Relaxed crystal structures

Sr2HfTiO6 (P21/c), relaxed in HSE06:
{"group": "P2_1/c", "cell": {"a": 8.027, "b": 5.63, "c": 5.624, "beta": 90.06}, "sites": [["Sr", "4e", 0.235, 1.0025, 0.0031], ["Ti", "2c", 0, 0, 0.5], ["Hf", "2d", 0.5, 0, 0.5], ["O", "4e", 0.2398, 0.0224, 0.4981], ["O", "4e", 0.0101, 0.7566, 0.2434], ["O", "4e", 0.4891, 0.6892, 0.3109]]}

Sr2HfTiO6 (Pc), relaxed in HSE06:
{"group": "Pc", "cell": {"a": 7.985, "b": 5.664, "c": 5.674, "beta": 90.07}, "sites": [["Sr", "2a", 0, 0.2478, 0], ["Sr", "2a", 0.4731, 0.2547, 0.0086], ["Hf", "2a", 0.7378, 0.2493, 0.5158], ["Ti", "2a", 0.2374, 0.25, 0.4918], ["O", "2a", 0.2231, 0.5, 0.7811], ["O", "2a", 0.2537, 0.0112, 0.2694], ["O", "2a", 0.4781, 0.2823, 0.5249], ["O", "2a", 0.7234, 0.0567, 0.8249], ["O", "2a", 0.7553, 0.4443, 0.2127], ["O", "2a", 0.9987, 0.2166, 0.53]]}

ZnIn2TiO6 (Ibca), relaxed in HSE06:
{"group": "Ibca", "cell": {"a": 9.874, "b": 9.806, "c": 9.765}, "sites": [["Ti", "8b", 0.25, 0.25, 0.25], ["Zn", "8c", 0.4662, 0, 0.25], ["In", "8d", 0.25, 0.4643, 0], ["In", "8e", 0, 0.25, 0.4586], ["O", "16f", 0.3771, 0.1725, 0.3833], ["O", "16f", 0.3808, 0.3825, 0.1704], ["O", "16f", 0.1625, 0.3833, 0.3775]]}

BaSr3Ti4O12 (Im-3m), relaxed in HSE06:
{"group": "Im-3m", "cell": {"a": 7.831}, "sites": [["Ba", "2a", 0, 0, 0], ["Sr", "6b", 0, 0.5, 0.5], ["Ti", "8c", 0.25, 0.25, 0.25], ["O", "24h", 0, 0.2519, 0.2519]]}

SrLaAlTiO6 (P4mm), relaxed in HSE06:
{"group": "P4mm", "cell": {"a": 3.844, "c": 7.678}, "sites": [["La", "1a", 0, 0, 0.275], ["Sr", "1a", 0, 0, 0.7445], ["Ti", "1b", 0.5, 0.5, 1.003], ["Al", "1b", 0.5, 0.5, 0.5098], ["O", "1b", 0.5, 0.5, 0.2615], ["O", "1b", 0.5, 0.5, 0.7575], ["O", "2c", 0.5, 0, 0.0178], ["O", "2c", 0.5, 0, 0.5003]]}
